Relaxed structures: R-3 ZnPdF6(0001) on P-3m1 SnSe2(0001)

4 cells of ZnPdF6(0001) on 7 of SnSe2(0001), with [11-20] along [5-4-10]; the film is strained by +4.3% and +4.3% in the plane and −3.6% along its normal. The learned potential PET-MAD placed the film on the substrate, for up to three pairs of terminations. DFT then relaxed up to 6 Å on each side of the interface, with the rest of the substrate held and the rest of the film rigid, and the same atoms of each slab alone.

The interface (96 F, 16 Pd, 56 Se, 28 Sn and 16 Zn atoms), relaxed in r2SCAN+rVV10:
212
Lattice="-1.9172 9.9623 0 -7.669 -6.6416 0 0 0 53.76" pbc="T T F"
Se -7.662 -2.209 6.911
Se -3.827 -2.209 6.911
Se -5.744 1.112 6.911
Se -1.91 1.112 6.911
Se -7.661 4.433 6.911
Se -3.827 4.433 6.911
Se -1.91 7.754 6.911
Sn -5.744 -3.318 8.479
Sn -7.661 0.003 8.479
Sn -3.827 0.003 8.479
Sn -9.578 3.324 8.479
Sn -5.744 3.324 8.479
Sn -1.909 3.324 8.479
Sn -3.827 6.645 8.479
Se -7.664 -4.425 10.053
Se -5.747 -1.104 10.053
Se -1.912 -1.104 10.053
Se -7.664 2.217 10.053
Se -3.83 2.217 10.053
Se -5.747 5.537 10.053
Se -1.912 5.537 10.053
Se -7.669 -2.214 13.086
Se -3.834 -2.214 13.086
Se -5.752 1.107 13.086
Se -1.917 1.107 13.086
Se -7.669 4.428 13.086
Se -3.834 4.428 13.086
Se -1.917 7.749 13.086
Sn -5.752 -3.321 14.661
Sn -7.669 0 14.661
Sn -3.834 0 14.661
Sn 0 0 14.661
Sn -5.752 3.321 14.661
Sn -1.917 3.321 14.661
Sn -3.834 6.642 14.661
Se -7.669 -4.428 16.237
Se -5.752 -1.107 16.237
Se -1.917 -1.107 16.237
Se -7.669 2.214 16.237
Se -3.834 2.214 16.237
Se -5.752 5.535 16.237
Se -1.917 5.535 16.237
Se -7.669 -2.214 19.306
Se -3.834 -2.214 19.306
Se -5.752 1.107 19.306
Se -1.917 1.107 19.306
Se -7.669 4.428 19.306
Se -3.834 4.428 19.306
Se -1.917 7.749 19.306
Sn -5.752 -3.321 20.881
Sn -7.669 0 20.881
Sn -3.834 0 20.881
Sn 0 0 20.881
Sn -5.752 3.321 20.881
Sn -1.917 3.321 20.881
Sn -3.834 6.642 20.881
Se -7.669 -4.428 22.457
Se -5.752 -1.107 22.457
Se -1.917 -1.107 22.457
Se -7.669 2.214 22.457
Se -3.834 2.214 22.457
Se -5.752 5.535 22.457
Se -1.917 5.535 22.457
Se -1.882 7.741 25.439
Se -7.64 -2.229 25.47
Se -3.825 -2.193 25.455
Se -5.721 1.12 25.487
Se -1.907 1.106 25.469
Se -7.644 4.427 25.476
Se -3.826 4.415 25.453
Sn -7.637 -0.005 27.046
Sn -9.562 3.304 27.032
Sn -1.909 3.315 27.044
Sn -3.819 6.646 27.01
Sn -5.716 -3.312 27.061
Sn -3.816 0.003 27.082
Sn -5.726 3.333 27.084
Se -7.653 -4.433 28.606
Se -5.734 -1.11 28.64
Se -1.884 -1.116 28.594
Se -7.662 2.215 28.622
Se -5.717 5.55 28.611
Se -1.899 5.541 28.574
Se -3.8 2.227 28.654
F -5.945 -4.833 31.32
F -8.288 -2.765 31.292
F -4.909 -2.403 31.293
F -6.983 0.19 31.335
F -1.306 1.013 31.332
F -9.27 2.156 31.314
F -5.89 2.622 31.306
F -3.217 3.484 31.315
F -4.269 0.532 31.372
F -2.339 -1.563 31.502
F -5.14 5.513 31.524
F -2.304 6.068 31.466
Zn -7.653 -4.405 32.176
Zn -8.624 0.591 32.336
Pd -5.677 1.134 32.413
Pd -2.079 4.431 32.446
Pd -4.707 -3.857 32.454
Pd -1.126 -0.548 32.462
F -7.427 -6.067 33.44
F -6.415 -3.272 33.414
F -8.405 -1.114 33.511
F -7.336 1.722 33.462
F -4.469 2.127 33.532
F -1.654 2.78 33.453
F -3.56 -2.844 33.617
F -5.574 -0.469 33.564
F -2.531 0.057 33.627
F -6.521 4.517 33.62
F -3.474 4.987 33.643
F -2.61 7.811 33.56
Zn -6.713 -1.63 34.668
Zn -2.937 1.674 34.699
Zn -7.685 3.362 34.682
Zn -3.897 6.639 34.697
F -6.231 -5.006 35.774
F -7.924 -2.834 35.779
F -5.126 -2.061 35.776
F -2.397 -1.686 35.774
F -7.19 -0.025 35.774
F -4.09 0.487 35.779
F -1.291 1.26 35.776
F -8.883 2.148 35.779
F -6.085 2.92 35.776
F -3.355 3.296 35.774
F -5.048 5.468 35.779
F -2.25 6.241 35.776
Pd -7.703 -4.409 36.862
Pd -3.869 -1.088 36.862
Pd -8.662 0.572 36.862
Pd -4.827 3.893 36.862
F -7.487 -5.985 37.944
F -6.449 -3.434 37.949
F -3.653 -2.665 37.944
F -8.446 -1.004 37.944
F -5.34 -0.489 37.95
F -2.614 -0.113 37.949
F -7.407 1.547 37.949
F -4.611 2.317 37.944
F -1.506 2.831 37.95
F -6.299 4.492 37.95
F -3.573 4.868 37.949
F -2.464 7.813 37.95
Zn -4.828 -3.856 39.057
Zn -0.994 -0.535 39.057
Zn -5.787 1.125 39.057
Zn -1.952 4.446 39.057
F -6.007 -5.047 40.165
F -8.002 -2.615 40.162
F -5.273 -2.239 40.161
F -2.172 -1.727 40.165
F -6.965 -0.066 40.165
F -4.167 0.706 40.162
F -1.438 1.082 40.161
F -8.96 2.367 40.162
F -6.231 2.742 40.161
F -3.131 3.254 40.165
F -5.126 5.687 40.162
F -2.397 6.063 40.161
Pd -6.744 -1.642 41.248
Pd -2.91 1.679 41.248
Pd -7.703 3.339 41.248
Pd -3.869 6.66 41.248
F -7.257 -6.024 42.336
F -6.529 -3.218 42.331
F -3.423 -2.703 42.336
F -8.216 -1.043 42.336
F -5.49 -0.667 42.336
F -2.694 0.103 42.331
F -7.487 1.763 42.331
F -4.381 2.278 42.336
F -1.656 2.654 42.336
F -6.449 4.315 42.336
F -3.653 5.084 42.331
F -2.614 7.635 42.336
Zn -7.73 -4.426 43.422
Zn -3.848 -1.076 43.4
Zn -8.689 0.555 43.422
Zn -4.806 3.905 43.4
F -2.279 -1.534 44.509
F -4.288 0.546 44.497
F -1.191 1.055 44.534
F -3.238 3.447 44.509
F -5.246 5.528 44.497
F -2.15 6.036 44.534
F -5.116 -2.225 44.64
F -6.075 2.756 44.64
F -6.064 -4.954 44.667
F -8.033 -2.783 44.662
F -7.022 0.027 44.667
F -8.992 2.198 44.662
Pd -4.705 -3.839 45.694
Pd -1.101 -0.561 45.679
Pd -5.664 1.142 45.694
Pd -2.059 4.42 45.679
Zn -6.801 -1.653 45.891
Zn -7.76 3.328 45.891
F -3.513 -2.874 46.712
F -2.535 0.023 46.665
F -4.471 2.107 46.712
F -1.85 2.912 46.737
F -3.494 5.005 46.665
F -2.808 7.893 46.737
F -7.519 -6.265 46.81
F -6.142 -3.249 46.833
F -8.478 -1.284 46.81
F -5.478 -0.429 46.753
F -7.1 1.732 46.833
F -6.436 4.552 46.753

The strained slab of R-3 ZnPdF6(0001) alone (96 F, 16 Pd and 16 Zn atoms), relaxed in r2SCAN+rVV10:
128
Lattice="-1.9172 9.9623 0 -7.669 -6.6416 0 0 0 28.8" pbc="T T F"
F -8.318 -2.8 6.636
F -9.277 2.181 6.636
F -5.946 -4.779 6.662
F -4.92 -2.321 6.731
F -6.904 0.203 6.662
F -1.319 1.021 6.735
F -5.879 2.66 6.732
F -2.277 6.003 6.735
F -2.311 -1.528 6.788
F -4.2 0.6 6.826
F -3.27 3.453 6.788
F -5.159 5.581 6.826
Zn -7.631 -4.401 7.532
Zn -8.59 0.58 7.532
Pd -4.705 -3.825 7.795
Pd -1.112 -0.55 7.784
Pd -5.663 1.156 7.795
Pd -2.071 4.431 7.784
F -7.427 -6.075 8.792
F -6.419 -3.276 8.792
F -8.386 -1.093 8.792
F -7.378 1.706 8.791
F -1.656 2.826 8.83
F -2.615 7.807 8.83
F -5.555 -0.46 8.94
F -6.514 4.521 8.94
F -3.544 -2.833 8.966
F -2.488 0.035 8.976
F -4.503 2.148 8.966
F -3.447 5.016 8.976
Zn -6.707 -1.622 9.992
Zn -2.929 1.671 10.029
Zn -7.665 3.36 9.992
Zn -3.887 6.652 10.029
F -6.221 -5.002 11.117
F -7.914 -2.829 11.122
F -5.116 -2.057 11.119
F -2.387 -1.681 11.117
F -7.18 -0.021 11.117
F -4.08 0.491 11.122
F -1.282 1.264 11.119
F -8.873 2.152 11.122
F -6.075 2.924 11.119
F -3.345 3.3 11.117
F -5.038 5.473 11.122
F -2.24 6.245 11.119
Pd -7.693 -4.405 12.205
Pd -3.859 -1.084 12.205
Pd -8.652 0.576 12.205
Pd -4.817 3.897 12.205
F -7.477 -5.981 13.288
F -6.439 -3.43 13.293
F -3.643 -2.66 13.288
F -8.436 -1 13.288
F -5.33 -0.485 13.293
F -2.604 -0.109 13.293
F -7.397 1.552 13.293
F -4.601 2.321 13.288
F -1.496 2.836 13.293
F -6.289 4.496 13.293
F -3.563 4.872 13.293
F -2.454 7.817 13.293
Zn -4.819 -3.852 14.4
Zn -0.984 -0.531 14.4
Zn -5.777 1.13 14.4
Zn -1.943 4.45 14.4
F -5.997 -5.043 15.508
F -7.992 -2.61 15.506
F -5.263 -2.235 15.504
F -2.163 -1.722 15.508
F -6.956 -0.062 15.508
F -4.157 0.71 15.506
F -1.428 1.086 15.504
F -8.95 2.371 15.506
F -6.221 2.746 15.504
F -3.121 3.259 15.508
F -5.116 5.691 15.506
F -2.387 6.067 15.504
Pd -6.735 -1.637 16.592
Pd -2.9 1.683 16.592
Pd -7.693 3.344 16.592
Pd -3.859 6.664 16.592
F -7.247 -6.02 17.68
F -6.519 -3.214 17.674
F -3.413 -2.699 17.68
F -8.206 -1.039 17.68
F -5.48 -0.662 17.679
F -2.684 0.107 17.674
F -7.477 1.767 17.674
F -4.372 2.282 17.68
F -1.646 2.658 17.679
F -6.439 4.319 17.679
F -3.643 5.088 17.674
F -2.604 7.64 17.679
Zn -3.838 -1.072 18.743
Zn -4.796 3.909 18.743
Zn -7.72 -4.422 18.765
Zn -8.679 0.559 18.765
F -4.278 0.551 19.841
F -5.236 5.532 19.841
F -2.269 -1.53 19.853
F -1.181 1.059 19.877
F -3.228 3.451 19.853
F -2.14 6.04 19.877
F -6.054 -4.95 20.011
F -8.023 -2.779 20.006
F -5.106 -2.221 19.984
F -7.013 0.031 20.011
F -8.982 2.202 20.006
F -6.065 2.76 19.984
Pd -4.695 -3.835 21.038
Pd -1.091 -0.557 21.023
Pd -5.654 1.146 21.038
Pd -2.049 4.424 21.023
Zn -6.791 -1.649 21.234
Zn -7.75 3.332 21.234
F -2.525 0.028 22.008
F -3.484 5.009 22.008
F -3.503 -2.87 22.056
F -5.468 -0.425 22.096
F -4.462 2.111 22.056
F -1.84 2.916 22.08
F -6.426 4.556 22.096
F -2.799 7.898 22.08
F -7.509 -6.261 22.153
F -6.132 -3.245 22.177
F -8.468 -1.28 22.153
F -7.09 1.737 22.177
